Relaxed point defects in GeCuPS (Pca21)

Each is one defect in a periodic cell, named by the atoms that it adds and removes. Nearby atoms may have rearranged, and its site needn't be the most stable one. Unless it was free, the lattice is the bulk crystal's, which may come from another functional.

One P vacancy (Cu16Ge16P15S16, charge -3), loosely relaxed in r2SCAN:
63
Lattice="-6.4751 -7.4854 6.182 6.4751 -7.4854 6.182 -6.4751 7.4854 6.182" pbc="T T T"
S 0.465 -2.841 2.377
Ge -0.265 -0.687 2.876
P -0.543 -1.067 5.322
P -3.744 0.997 5.344
P -3.81 -6.475 5.379
P 2.733 -6.491 5.363
S -0.478 -4.675 5.443
S -3.75 -2.844 5.456
Ge 0.51 -6.553 6.089
Ge -2.71 -0.982 6.099
Ge -5.972 0.945 6.068
Cu 3.839 -4.741 6.184
Cu -5.93 -2.777 6.244
Cu -2.647 2.719 6.246
Cu -2.655 -4.765 6.266
Cu 0.575 -2.755 6.271
Cu -5.902 4.737 6.278
Ge -6.01 -6.491 6.457
P -5.953 1.02 8.446
S 0.483 -10.294 8.548
P 3.837 -8.566 8.464
P -2.813 -8.394 8.472
P 0.528 -6.479 8.455
S 3.732 -4.736 8.478
S -2.635 -4.597 8.547
S -5.966 -2.868 8.543
P -2.73 -1.024 8.461
S -2.744 2.847 8.533
S 0.551 -2.82 8.551
Ge -4.091 -6.341 9.022
Ge -0.584 -8.425 9.166
Ge 2.757 -6.644 9.157
Ge -6.959 -0.965 9.187
Ge -0.505 -0.971 9.224
Ge -3.724 0.96 9.182
Cu -3.827 -10.197 9.317
Cu 2.663 -10.244 9.35
Cu -3.784 -2.762 9.349
Cu -7.048 2.743 9.332
Cu -0.518 -4.748 9.367
Cu -7.301 -4.413 9.523
P -0.524 -8.524 11.541
P -3.755 -6.482 11.495
S -0.484 -12.149 11.584
S -3.734 -10.316 11.615
S -0.496 -4.656 11.639
S -10.19 -2.848 11.634
S -3.736 -2.846 11.634
P -7.002 -1.046 11.555
P -0.484 -0.988 11.55
S -6.922 -4.707 11.688
Ge -2.752 -8.417 12.257
Ge -5.936 -6.643 12.286
Ge -2.686 -0.988 12.288
Ge -9.24 -0.93 12.298
Cu -2.678 -4.771 12.438
Cu -5.89 -2.748 12.461
P -2.694 -8.535 14.629
P -5.952 -6.493 14.641
S -2.753 -4.688 14.728
Ge -3.733 -6.571 15.41
Cu -3.749 -10.277 15.535
Cu -7.047 -4.747 15.492

One P vacancy (Cu16Ge16P15S16, charge -1), loosely relaxed in r2SCAN:
63
Lattice="-6.4751 -7.4854 6.182 6.4751 -7.4854 6.182 -6.4751 7.4854 6.182" pbc="T T T"
S 0.455 -2.8 2.371
Ge -0.27 -0.7 2.955
P -0.524 -1.054 5.349
P -3.808 -6.46 5.387
P 2.738 -6.473 5.363
S -0.497 -4.665 5.449
P -3.749 1.021 5.352
S -3.731 -2.839 5.453
Ge 0.511 -6.549 6.076
Ge -2.721 -0.959 6.092
Ge -5.98 0.961 6.071
Cu 3.855 -4.727 6.187
Cu -5.915 -2.773 6.233
Cu -2.643 2.745 6.236
Cu -2.646 -4.753 6.278
Cu 0.586 -2.763 6.264
Cu -5.899 4.733 6.267
Ge -6.034 -6.443 6.425
P 0.514 -6.465 8.444
P -5.956 1.033 8.446
S 0.534 -10.273 8.535
P -2.776 -8.492 8.454
P 3.854 -8.521 8.464
S -2.776 -4.74 8.549
S 3.745 -4.711 8.478
S -5.953 -2.852 8.527
S 0.486 -2.842 8.545
P -2.716 -1.044 8.458
S -2.733 2.819 8.521
Ge -0.55 -8.423 9.176
Ge -4.057 -6.586 9.159
Ge 2.75 -6.603 9.169
Ge -6.969 -0.962 9.187
Ge -0.503 -0.955 9.233
Ge -3.724 0.938 9.184
Cu -3.846 -10.256 9.298
Cu -0.603 -4.745 9.343
Cu -3.774 -2.811 9.314
Cu 2.688 -10.228 9.35
Cu -7.045 2.756 9.352
Cu -7.273 -4.399 9.51
S -0.491 -12.111 11.549
P -0.516 -8.516 11.543
S -3.744 -10.328 11.606
P -3.726 -6.467 11.553
S -0.501 -4.638 11.625
S -10.202 -2.845 11.614
S -3.723 -2.839 11.62
P -7.001 -1.049 11.554
P -0.473 -0.97 11.564
S -6.923 -4.699 11.677
Ge -2.748 -8.444 12.263
Ge -5.931 -6.614 12.305
Ge -2.688 -0.973 12.276
Ge -9.243 -0.931 12.276
Cu -5.871 -2.751 12.442
Cu -2.65 -4.73 12.461
P -2.716 -8.548 14.633
P -5.943 -6.478 14.648
S -2.748 -4.676 14.741
Ge -3.729 -6.57 15.418
Cu -3.805 -10.289 15.506
Cu -7.033 -4.709 15.459

One Cu vacancy (Cu15Ge16P16S16, charge -1), relaxed in r2SCAN:
63
Lattice="-6.4751 -7.4854 6.182 6.4751 -7.4854 6.182 -6.4751 7.4854 6.182" pbc="T T T"
S 0.492 -2.828 2.37
Ge -0.498 -0.941 3.005
P -3.76 -6.449 5.37
P 2.723 -6.444 5.369
P -0.506 -1.024 5.371
P -3.745 1.031 5.378
S -0.505 -4.649 5.465
S -3.773 -2.802 5.45
Ge -5.999 -6.528 6.073
Ge 0.497 -6.53 6.098
Ge -2.741 -0.984 6.072
Ge -5.981 0.902 6.087
Cu -2.69 -4.689 6.237
Cu 3.852 -4.74 6.253
Cu 0.584 -2.745 6.274
Cu -2.649 2.751 6.273
Cu -5.895 4.721 6.275
P -5.962 -6.45 8.447
P -2.728 -1.037 8.45
S 0.483 -10.306 8.545
P -2.726 -8.512 8.462
P 3.75 -8.513 8.453
P 0.517 -6.451 8.462
S 3.737 -4.651 8.546
S -2.749 -4.643 8.538
S -6.011 -2.799 8.47
P -5.963 1.028 8.458
S 0.49 -2.834 8.555
S -2.742 2.834 8.55
Ge -0.506 -8.428 9.216
Ge -3.738 -6.525 9.181
Ge 2.741 -6.525 9.194
Ge -6.963 -0.974 9.185
Ge -0.509 -0.952 9.187
Ge -3.738 0.951 9.182
Cu -7.019 -4.69 9.329
Cu -3.883 -2.737 9.328
Cu -3.817 -10.231 9.366
Cu 2.656 -10.22 9.372
Cu -0.589 -4.741 9.368
Cu -7.056 2.745 9.367
P -3.739 -6.455 11.548
S -0.474 -12.148 11.641
S -3.728 -10.313 11.645
P -0.475 -8.599 11.567
S -6.963 -4.65 11.623
S -0.486 -4.676 11.648
S -10.203 -2.828 11.642
S -3.741 -2.832 11.624
P -0.516 -1.055 11.551
P -6.989 -1.03 11.555
Ge -2.699 -8.438 12.269
Ge -5.963 -6.527 12.273
Ge -2.741 -0.954 12.268
Ge -9.21 -0.941 12.279
Cu -2.655 -4.732 12.451
Cu -5.897 -2.748 12.454
P -2.721 -8.506 14.641
P -5.961 -6.452 14.636
S -2.744 -4.649 14.732
Ge -3.738 -6.531 15.369
Cu -3.815 -10.231 15.542
Cu -7.052 -4.746 15.561

One Ge vacancy (Cu16Ge15P16S16, charge -4), relaxed in r2SCAN:
63
Lattice="-6.4751 -7.4854 6.182 6.4751 -7.4854 6.182 -6.4751 7.4854 6.182" pbc="T T T"
S 0.485 -2.817 2.359
Ge -0.412 -0.845 2.978
P -3.773 1.017 5.344
P -4.052 -6.52 5.416
P 2.756 -6.474 5.386
P -0.528 -1.023 5.36
S -0.523 -4.676 5.465
S -3.74 -2.847 5.46
Ge 0.519 -6.553 6.067
Ge -2.742 -0.969 6.1
Ge -6.009 0.996 6.073
Cu -2.742 -4.868 6.221
Cu 3.93 -4.754 6.187
Cu -5.956 -2.77 6.201
Cu -2.675 2.741 6.246
Cu -5.947 4.862 6.228
Cu 0.552 -2.749 6.265
P -5.92 -6.483 8.222
P -2.732 -8.495 8.426
P 3.817 -8.526 8.428
S 0.509 -10.298 8.528
P 0.525 -6.452 8.451
S -2.751 -4.711 8.535
S 3.748 -4.67 8.516
S -5.981 -2.847 8.518
S 0.496 -2.82 8.544
P -2.712 -1.033 8.469
P -5.963 1.03 8.454
S -2.74 2.812 8.532
Ge 2.765 -6.556 9.147
Ge -0.521 -8.432 9.168
Ge -3.858 -6.556 9.193
Ge -6.965 -0.977 9.184
Ge -3.739 0.943 9.203
Cu -3.813 -10.23 9.34
Cu -6.992 -4.835 9.314
Cu -3.802 -2.78 9.332
Ge -0.517 -0.965 9.334
Cu 2.693 -10.22 9.355
Cu -0.582 -4.733 9.353
Cu -7.053 2.756 9.361
P -0.497 -8.501 11.541
P -7.006 -1.045 11.544
S -3.761 -10.312 11.633
P -3.734 -6.476 11.568
S -6.967 -4.7 11.626
S -0.492 -4.58 11.634
S -3.778 -2.867 11.623
P -0.457 -0.774 11.62
S -0.439 -12.121 11.654
S -10.195 -2.815 11.652
Ge -2.63 -1.017 12.211
Ge -9.269 -0.834 12.215
Ge -2.725 -8.454 12.283
Ge -5.954 -6.565 12.337
Cu -2.658 -4.735 12.444
Cu -5.921 -2.762 12.44
P -2.719 -8.515 14.649
P -5.96 -6.47 14.694
S -2.745 -4.666 14.729
Cu -3.797 -10.251 15.545
Ge -3.726 -6.543 15.501
Cu -7.036 -4.721 15.617

One Ge vacancy (Cu16Ge15P16S16, charge -2, atomic moments summing to 1.6 μB), loosely relaxed in r2SCAN:
63
Lattice="-6.4751 -7.4854 6.182 6.4751 -7.4854 6.182 -6.4751 7.4854 6.182" pbc="T T T"
S 0.481 -2.815 2.364
Ge -0.435 -0.848 2.985
P -4.048 -6.507 5.418
P 2.742 -6.467 5.381
P -0.518 -1.04 5.364
P -3.746 1.026 5.352
S -0.533 -4.687 5.456
S -3.747 -2.852 5.462
Ge 0.506 -6.561 6.08
Ge -2.734 -0.969 6.101
Ge -5.974 0.976 6.091
Cu -2.726 -4.85 6.225
Cu 3.868 -4.701 6.217
Cu -5.946 -2.799 6.221
Cu -2.649 2.753 6.245
Cu -5.937 4.812 6.224
Cu 0.553 -2.78 6.262
P -5.909 -6.508 8.212
P -2.732 -8.5 8.442
P 3.793 -8.525 8.446
S 0.516 -10.308 8.53
P 0.523 -6.458 8.454
S -2.74 -4.699 8.54
S 3.754 -4.661 8.535
S -5.982 -2.835 8.542
S 0.489 -2.823 8.547
P -2.709 -1.043 8.468
P -5.95 1.032 8.465
S -2.734 2.822 8.532
Ge -0.517 -8.44 9.168
Ge -3.842 -6.547 9.19
Ge 2.763 -6.549 9.157
Ge -6.977 -0.96 9.194
Ge -3.72 0.94 9.198
Cu -3.826 -10.24 9.332
Cu -6.979 -4.842 9.294
Cu -3.805 -2.783 9.338
Ge -0.5 -0.949 9.304
Cu 2.685 -10.236 9.355
Cu -0.576 -4.736 9.359
Cu -7.053 2.759 9.353
P -0.516 -8.514 11.548
S -0.526 -12.089 11.599
S -3.762 -10.322 11.623
P -3.744 -6.462 11.564
S -6.955 -4.694 11.607
S -0.504 -4.612 11.64
S -10.201 -2.827 11.648
S -3.75 -2.823 11.628
P -7.018 -1.046 11.558
P -0.39 -0.778 11.616
Ge -2.607 -0.972 12.241
Ge -9.286 -0.853 12.242
Ge -2.75 -8.442 12.289
Ge -5.964 -6.564 12.31
Cu -2.671 -4.716 12.434
Cu -5.909 -2.771 12.433
P -2.728 -8.515 14.651
P -5.948 -6.468 14.656
S -2.741 -4.67 14.728
Cu -3.806 -10.254 15.543
Ge -3.727 -6.54 15.486
Cu -7.041 -4.723 15.576

One Ge vacancy (Cu16Ge15P16S16, charge -3, atomic moments summing to 0.8 μB), relaxed in r2SCAN:
63
Lattice="-6.4751 -7.4854 6.182 6.4751 -7.4854 6.182 -6.4751 7.4854 6.182" pbc="T T T"
S 0.485 -2.816 2.356
Ge -0.415 -0.847 2.977
P -3.756 1.022 5.345
P -4.022 -6.502 5.405
P 2.74 -6.5 5.382
P -0.524 -1.029 5.357
S -0.508 -4.673 5.465
S -3.728 -2.84 5.463
Ge 0.508 -6.559 6.079
Ge -2.731 -0.961 6.111
Ge -5.981 0.979 6.09
Cu -2.717 -4.857 6.213
Cu 3.849 -4.721 6.201
Cu -5.935 -2.79 6.192
Cu -5.943 4.83 6.218
Cu 0.555 -2.753 6.268
Cu -2.671 2.752 6.251
P -5.923 -6.479 8.235
P -2.734 -8.492 8.435
P 3.815 -8.526 8.437
S 0.519 -10.305 8.526
P 0.52 -6.453 8.457
S -2.742 -4.709 8.53
S 3.746 -4.667 8.526
S -5.974 -2.85 8.526
S 0.495 -2.821 8.549
P -2.707 -1.039 8.476
P -5.96 1.034 8.465
S -2.74 2.816 8.535
Ge 2.762 -6.557 9.146
Ge -0.518 -8.44 9.163
Ge -3.854 -6.546 9.188
Ge -6.965 -0.976 9.183
Ge -3.734 0.937 9.2
Cu -3.82 -10.235 9.331
Cu -6.994 -4.828 9.321
Cu -3.793 -2.79 9.332
Ge -0.514 -0.968 9.333
Cu 2.696 -10.227 9.357
Cu -0.58 -4.734 9.358
Cu -7.051 2.76 9.362
P -0.504 -8.507 11.541
P -7.017 -1.042 11.546
S -0.554 -12.043 11.596
S -3.759 -10.311 11.625
P -3.736 -6.479 11.564
S -6.968 -4.69 11.633
S -0.491 -4.611 11.637
S -3.773 -2.87 11.624
P -0.448 -0.778 11.626
S -10.198 -2.815 11.653
Ge -2.628 -1.027 12.223
Ge -9.28 -0.838 12.227
Ge -2.728 -8.448 12.299
Ge -5.961 -6.559 12.322
Cu -2.659 -4.739 12.438
Cu -5.916 -2.755 12.437
P -2.722 -8.513 14.661
P -5.944 -6.484 14.679
S -2.737 -4.661 14.724
Cu -3.799 -10.253 15.547
Ge -3.71 -6.534 15.495
Cu -7.032 -4.734 15.581

One interstitial S atom (Cu16Ge16P16S17, charge -2), loosely relaxed in r2SCAN:
65
Lattice="-6.4751 -7.4854 6.182 6.4751 -7.4854 6.182 -6.4751 7.4854 6.182" pbc="T T T"
Ge -0.528 -1 2.998
S -3.817 -2.83 5.33
P -3.725 -6.467 5.411
S -0.403 -4.679 5.413
P -0.535 -1.077 5.37
P -3.714 0.979 5.399
Ge -5.979 -6.576 6.114
Ge 0.563 -6.564 6.099
Cu -2.592 -4.64 6.096
Ge -2.747 -1.047 6.115
Ge -5.95 0.909 6.092
Cu 3.809 -4.805 6.227
Cu -5.938 -2.797 6.229
Cu -5.923 4.683 6.243
Cu 0.617 -2.745 6.269
Cu -2.671 2.733 6.297
S -2.268 -3.688 8.225
P 3.751 -8.571 8.428
P -2.666 -8.536 8.433
P -6.131 -6.514 8.424
P -5.782 1.009 8.436
P 0.546 -6.49 8.47
S -2.501 -6.434 8.53
S 3.616 -4.681 8.488
S -6.144 -2.861 8.495
S 0.768 -2.73 8.54
P -2.696 -1.495 8.462
S -5.96 4.638 8.529
S -2.72 3.05 8.554
Ge -3.439 0.931 9.04
Ge -0.437 -8.554 9.153
Ge 2.754 -6.6 9.199
Ge -0.488 -1.022 9.181
Ge -6.909 -0.879 9.178
Cu 2.722 -10.32 9.267
Cu -0.342 -4.596 9.347
Cu -6.917 2.695 9.322
Cu -3.84 -10.129 9.392
Cu -7.26 -4.807 9.372
Cu -4.135 -3.114 9.472
Ge -4.316 -5.526 9.56
P -0.53 -8.54 11.528
P -0.506 -1.062 11.537
P -6.951 -1.048 11.531
P -3.736 0.979 11.463
S -0.509 -12.185 11.632
S -3.707 -10.363 11.647
P -3.845 -6.493 11.647
S -6.995 -4.709 11.632
S -0.498 -4.703 11.61
S -10.221 -2.88 11.626
S -3.699 -2.892 11.683
Ge -2.756 -8.457 12.267
Ge -9.179 -1.035 12.261
Ge -2.73 -0.959 12.251
Ge -6.014 -6.587 12.367
Cu -5.892 -2.8 12.404
Cu -2.642 -4.819 12.502
P -2.633 -8.472 14.643
P -6.02 -6.482 14.712
S -5.891 -2.915 14.686
S -2.643 -4.727 14.775
Ge -3.746 -6.557 15.399
Cu -7.061 -4.723 15.542
Cu -3.615 -10.191 15.583

One interstitial P atom (Cu16Ge16P17S16, charge +1), loosely relaxed in r2SCAN:
65
Lattice="-6.4751 -7.4854 6.182 6.4751 -7.4854 6.182 -6.4751 7.4854 6.182" pbc="T T T"
S 0.5 -2.829 2.38
Ge -0.49 -0.98 3.02
P -3.767 -6.422 5.374
P 2.712 -6.442 5.384
S -3.706 -2.849 5.405
P -0.517 -1.039 5.385
P -3.754 1.036 5.388
S -0.492 -4.633 5.516
Ge -5.983 -6.521 6.104
Ge 0.502 -6.526 6.117
Cu -5.982 -2.836 6.148
Ge -2.744 -0.958 6.092
Ge -5.975 1.018 6.132
Cu -2.652 -4.729 6.278
Cu 3.776 -4.716 6.284
Cu 0.595 -2.738 6.288
Cu -2.679 2.758 6.288
Cu -5.896 4.743 6.28
P -5.418 -1.681 8.041
S -5.679 -3.704 8.318
P 3.772 -8.514 8.445
P -2.738 -8.507 8.462
P -5.95 -6.524 8.463
P 0.547 -6.464 8.47
P -2.67 -0.984 8.471
P -5.973 1.364 8.482
S -2.59 -4.695 8.555
S 3.689 -4.64 8.552
S 0.546 -2.807 8.557
S -2.727 2.864 8.553
Ge -0.506 -8.427 9.165
Ge 2.75 -6.551 9.204
Ge -3.712 -6.517 9.196
Ge -0.445 -0.932 9.208
Ge -7.051 -0.585 9.222
Ge -3.757 1.014 9.203
Cu 2.65 -10.22 9.319
Cu -3.741 -2.793 9.303
Cu -3.817 -10.224 9.368
Cu -7.209 -4.924 9.438
Cu -0.474 -4.725 9.374
Cu -7.17 2.933 9.466
P -0.546 -8.468 11.543
P -7.006 -1.003 11.533
S -0.583 -12.17 11.573
S -3.741 -10.302 11.642
P -3.757 -6.426 11.555
S -0.508 -4.615 11.629
S -3.737 -2.81 11.6
P -0.499 -1.02 11.565
S -7.004 -4.657 11.65
S -10.21 -2.819 11.661
Ge -2.767 -8.417 12.284
Ge -5.981 -6.532 12.273
Ge -9.229 -0.929 12.28
Ge -2.73 -0.933 12.266
Cu -2.664 -4.703 12.431
Cu -5.899 -2.746 12.378
P -5.969 -6.416 14.629
P -2.74 -8.472 14.654
S -2.76 -4.635 14.708
S -5.976 -2.8 14.675
Ge -3.775 -6.491 15.371
Cu -7.045 -4.683 15.491
Cu -3.789 -10.198 15.588

One interstitial P atom (Cu16Ge16P17S16, charge +3), loosely relaxed in r2SCAN:
65
Lattice="-6.4751 -7.4854 6.182 6.4751 -7.4854 6.182 -6.4751 7.4854 6.182" pbc="T T T"
S 0.503 -2.788 2.369
Ge -0.485 -0.912 3.01
P 2.731 -6.456 5.392
S -0.461 -4.653 5.446
S -3.701 -2.803 5.444
P -0.494 -1.029 5.37
P -3.761 1.056 5.372
Ge -5.996 -6.541 6.077
Ge 0.516 -6.548 6.118
Ge -2.683 -0.849 6.132
Ge -5.98 0.986 6.112
Cu -2.562 -4.825 6.203
Cu -5.998 -2.762 6.204
Cu 3.811 -4.728 6.276
Cu 0.589 -2.749 6.273
Cu -2.646 2.75 6.279
Cu -5.872 4.744 6.285
P -4.418 -4.064 7.321
P -5.914 -6.386 8.427
P -2.713 -8.589 8.458
P 3.766 -8.518 8.468
P 0.539 -6.458 8.467
S 3.734 -4.656 8.547
S 0.528 -2.782 8.537
P -2.731 -1.035 8.469
P -5.961 1.125 8.468
S -2.764 2.817 8.547
S -2.516 -4.765 8.611
S -6.153 -2.718 8.572
Ge -0.491 -8.436 9.176
Ge -3.718 -6.646 9.225
Ge 2.755 -6.537 9.193
Ge -0.495 -0.931 9.207
Ge -7.063 -0.756 9.24
Ge -3.753 0.954 9.218
Cu 2.632 -10.28 9.259
Cu -3.905 -2.836 9.251
Cu -3.832 -10.275 9.377
Cu -7.074 -4.736 9.369
Cu -0.353 -4.673 9.442
Cu -7.065 2.836 9.369
P -0.544 -8.463 11.536
P -10.248 0.956 11.511
S -0.544 -12.153 11.581
S -3.74 -10.335 11.64
P -3.744 -6.455 11.572
S -6.983 -4.652 11.633
S -10.213 -2.873 11.635
S -3.743 -2.841 11.56
P -6.994 -1.024 11.562
P -0.511 -1.046 11.563
S -0.499 -4.615 11.673
Ge -2.76 -8.453 12.282
Ge -5.978 -6.52 12.278
Ge -9.214 -1.013 12.281
Ge -2.741 -0.969 12.269
Cu -2.667 -4.718 12.446
Cu -5.878 -2.761 12.403
P -2.755 -8.51 14.642
P -5.998 -6.422 14.636
S -2.728 -4.662 14.721
S -5.984 -2.825 14.692
Ge -3.774 -6.528 15.331
Cu -7.093 -4.689 15.501
Cu -3.804 -10.247 15.55

One interstitial P atom (Cu16Ge16P17S16, charge -1), loosely relaxed in r2SCAN:
65
Lattice="-6.4751 -7.4854 6.182 6.4751 -7.4854 6.182 -6.4751 7.4854 6.182" pbc="T T T"
S 0.519 -2.808 2.389
Ge -0.477 -0.953 3.023
P 2.683 -6.478 5.376
P -3.791 -6.435 5.362
S -3.662 -2.874 5.387
P -0.521 -1.043 5.396
P -3.777 0.989 5.407
S -0.499 -4.655 5.53
Ge -6.008 -6.55 6.093
Ge 0.48 -6.57 6.118
Cu -5.844 -2.922 6.127
Ge -2.742 -0.98 6.133
Ge -5.982 0.901 6.207
Cu -2.661 -4.772 6.296
Cu 3.752 -4.759 6.291
Cu 0.59 -2.749 6.289
Cu -2.713 2.722 6.302
Cu -5.938 4.69 6.293
P -5.474 -1.584 8.043
P -2.749 -8.532 8.446
P 3.784 -8.515 8.447
S -5.692 -3.652 8.394
P -5.952 -6.489 8.459
P 0.54 -6.51 8.462
P -2.714 -1.069 8.504
P -5.989 1.426 8.523
S -2.558 -4.751 8.566
S 3.671 -4.667 8.558
S 0.54 -2.856 8.561
S -2.75 2.804 8.571
Ge -0.558 -8.442 9.192
Ge 2.728 -6.576 9.213
Ge -3.714 -6.544 9.182
Ge -0.459 -0.956 9.174
Ge -7.055 -0.557 9.208
Ge -3.81 0.937 9.206
Cu 2.634 -10.213 9.298
Cu -3.794 -10.248 9.377
Cu -7.239 -4.946 9.446
Cu -0.437 -4.777 9.406
Cu -3.715 -2.885 9.38
Cu -7.182 3.003 9.483
P -7.048 -1.027 11.509
S -0.595 -12.211 11.573
P -0.506 -8.575 11.567
P -3.76 -6.465 11.55
S -10.251 -2.871 11.648
S -3.757 -2.855 11.636
P -0.505 -1.061 11.55
S -3.741 -10.323 11.656
S -7.032 -4.687 11.669
S -0.496 -4.706 11.652
Ge -2.731 -8.446 12.298
Ge -5.98 -6.546 12.287
Ge -9.274 -0.964 12.262
Ge -2.737 -0.968 12.262
Cu -2.663 -4.746 12.439
Cu -5.937 -2.759 12.38
P -5.957 -6.433 14.639
P -2.759 -8.468 14.674
S -2.75 -4.633 14.712
S -6.003 -2.816 14.683
Ge -3.786 -6.484 15.379
Cu -7.058 -4.721 15.486
Cu -3.814 -10.201 15.585

One interstitial P atom (Cu16Ge16P17S16, charge -3), loosely relaxed in r2SCAN:
65
Lattice="-6.4751 -7.4854 6.182 6.4751 -7.4854 6.182 -6.4751 7.4854 6.182" pbc="T T T"
Ge -0.433 -0.824 2.78
P -0.566 -0.999 5.246
P 2.7 -6.417 5.346
S -3.873 -2.703 5.323
P -3.739 1.074 5.319
S -0.545 -4.604 5.466
Cu -2.764 -4.608 6.005
Ge 0.484 -6.474 6.116
Ge -2.737 -0.915 6.054
Ge -5.957 1.008 6.053
Ge -5.935 -6.419 6.239
Cu 3.818 -4.704 6.243
Cu -6.007 -2.665 6.243
Cu 0.526 -2.679 6.225
Cu -2.684 2.795 6.245
Cu -5.884 4.812 6.328
P -3.465 -4.467 8.149
P -2.759 -8.763 8.4
P 3.714 -8.647 8.417
P -5.271 -5.658 8.388
P -2.768 -1.015 8.424
P -5.979 1.102 8.431
P 0.682 -6.441 8.461
S 3.832 -4.702 8.524
S -6.104 -2.661 8.516
S 0.541 -2.722 8.503
S -2.794 2.819 8.522
S -6.094 4.555 8.58
S -2.05 -5.655 8.984
Ge -0.575 -8.365 9.121
Ge 2.858 -6.637 9.137
Ge -0.566 -0.922 9.238
Ge -7.05 -0.797 9.193
Ge -3.762 0.942 9.168
Cu 2.507 -10.28 9.273
Cu -3.951 -2.619 9.33
Cu -3.955 -10.39 9.389
Cu -6.997 -4.662 9.366
Cu -0.133 -4.62 9.449
Cu -7.178 2.723 9.364
Ge -4.491 -7.57 9.492
P -0.57 -8.422 11.496
P -3.813 -6.399 11.492
P -7.007 -0.972 11.544
P -10.247 1.029 11.472
S -0.507 -12.086 11.593
S -6.992 -4.634 11.64
S -10.232 -2.81 11.581
S -3.739 -2.792 11.565
P -0.502 -0.933 11.614
S -3.751 -10.276 11.655
S -0.444 -4.56 11.694
Ge -2.779 -8.338 12.27
Ge -6.026 -6.563 12.288
Ge -9.24 -0.934 12.275
Ge -2.762 -0.919 12.293
Cu -2.647 -4.687 12.391
Cu -5.913 -2.717 12.399
P -2.767 -8.491 14.623
P -6.072 -6.437 14.635
S -2.831 -4.697 14.677
S -6.08 -2.811 14.678
Ge -3.855 -6.569 15.337
Cu -3.768 -10.293 15.492
Cu -7.118 -4.697 15.51

One interstitial P atom (Cu16Ge16P17S16, charge +2, atomic moments summing to 0.7 μB), loosely relaxed in r2SCAN:
65
Lattice="-6.4751 -7.4854 6.182 6.4751 -7.4854 6.182 -6.4751 7.4854 6.182" pbc="T T T"
S 0.5 -2.787 2.372
Ge -0.482 -0.905 3
P 2.726 -6.466 5.391
S -0.434 -4.643 5.435
P -0.502 -1.028 5.363
P -3.757 1.051 5.37
S -3.714 -2.829 5.453
Ge -5.982 -6.503 6.088
Ge 0.514 -6.544 6.114
Ge -2.688 -0.855 6.136
Ge -5.977 0.988 6.113
Cu -2.513 -4.88 6.245
Cu 3.785 -4.734 6.276
Cu -6.07 -2.753 6.265
Cu 0.591 -2.731 6.272
Cu -2.648 2.741 6.273
Cu -5.87 4.758 6.287
P -4.344 -3.961 7.275
P -5.918 -6.378 8.441
S 0.49 -10.306 8.524
P -2.718 -8.611 8.46
P 3.769 -8.533 8.468
P 0.558 -6.463 8.464
S 3.738 -4.662 8.544
S 0.522 -2.789 8.536
P -2.719 -1.022 8.472
P -5.967 1.112 8.467
S -2.777 2.813 8.543
S -2.455 -4.848 8.601
S -6.188 -2.695 8.598
Cu 2.64 -10.303 9.245
Ge -0.498 -8.429 9.176
Ge -3.711 -6.651 9.207
Ge 2.769 -6.549 9.187
Cu -3.861 -2.807 9.233
Ge -0.49 -0.932 9.21
Ge -7.091 -0.763 9.242
Ge -3.76 0.949 9.217
Cu -3.836 -10.287 9.376
Cu -7.073 -4.724 9.378
Cu -7.063 2.828 9.356
Cu -0.324 -4.691 9.459
P -0.55 -8.453 11.538
P -10.238 0.952 11.503
S -0.57 -12.145 11.582
S -3.743 -10.327 11.642
P -3.755 -6.456 11.558
S -6.98 -4.641 11.638
S -10.214 -2.888 11.629
S -3.741 -2.836 11.556
P -7.008 -1.019 11.571
P -0.494 -1.021 11.568
S -0.496 -4.613 11.682
Ge -2.768 -8.444 12.284
Ge -5.989 -6.518 12.274
Ge -9.231 -1.02 12.279
Ge -2.73 -0.973 12.266
Cu -2.676 -4.717 12.424
Cu -5.877 -2.746 12.419
P -2.783 -8.498 14.642
P -6.014 -6.421 14.632
S -2.73 -4.677 14.707
Ge -3.794 -6.528 15.328
Cu -3.806 -10.252 15.545
Cu -7.099 -4.692 15.5

One interstitial Cu atom (Cu17Ge16P16S16, charge +1), loosely relaxed in r2SCAN:
65
Lattice="-6.4751 -7.4854 6.182 6.4751 -7.4854 6.182 -6.4751 7.4854 6.182" pbc="T T T"
S 0.508 -2.83 2.363
Ge -0.488 -0.96 3.006
P -3.699 -6.466 5.369
S -0.478 -4.656 5.448
S -3.662 -2.846 5.434
P -0.486 -1.039 5.367
P -3.734 1.027 5.36
Ge -5.923 -6.611 6.048
Ge 0.505 -6.537 6.089
Ge -2.703 -0.948 6.084
Ge -5.957 0.969 6.083
Cu 3.722 -4.729 6.2
Cu -5.747 -2.596 6.24
Cu -2.624 -4.749 6.275
Cu 0.586 -2.76 6.272
Cu -2.681 2.751 6.273
Cu -5.87 4.714 6.278
Cu -7.182 -4.207 7.435
P 3.773 -8.536 8.444
P -5.945 -6.46 8.433
P 0.528 -6.449 8.448
P -2.689 -1.019 8.441
P -5.941 1.06 8.444
S 0.525 -10.301 8.542
P -2.716 -8.524 8.454
S -2.709 -4.659 8.542
S 0.508 -2.842 8.54
S -2.769 2.844 8.54
S 3.71 -4.648 8.555
S -5.899 -2.741 8.561
Ge -0.492 -8.429 9.17
Ge 2.74 -6.581 9.182
Ge -3.712 -6.529 9.181
Ge -0.478 -0.968 9.19
Ge -6.98 -0.89 9.19
Ge -3.724 0.948 9.175
Cu 2.681 -10.247 9.35
Cu -3.821 -10.224 9.36
Cu -0.553 -4.736 9.364
Cu -3.709 -2.759 9.369
Cu -7.042 2.759 9.36
Cu -7.132 -4.959 9.637
S -0.43 -12.218 11.497
P -0.504 -8.489 11.529
P -3.72 -6.448 11.544
P -0.501 -1.087 11.543
P -6.968 -1.041 11.548
P -3.753 0.988 11.535
S -3.741 -10.3 11.624
S -0.483 -4.646 11.633
S -3.709 -2.857 11.63
S -10.197 -2.837 11.628
S -6.953 -4.664 11.775
Ge -2.72 -8.436 12.268
Ge -5.925 -6.568 12.289
Ge -9.186 -0.971 12.275
Ge -2.718 -0.979 12.266
Cu -2.631 -4.743 12.459
Cu -5.842 -2.726 12.451
P -2.711 -8.523 14.632
P -5.924 -6.487 14.64
S -2.722 -4.658 14.73
Ge -3.708 -6.535 15.374
Cu -7.069 -4.725 15.36
Cu -3.828 -10.21 15.549
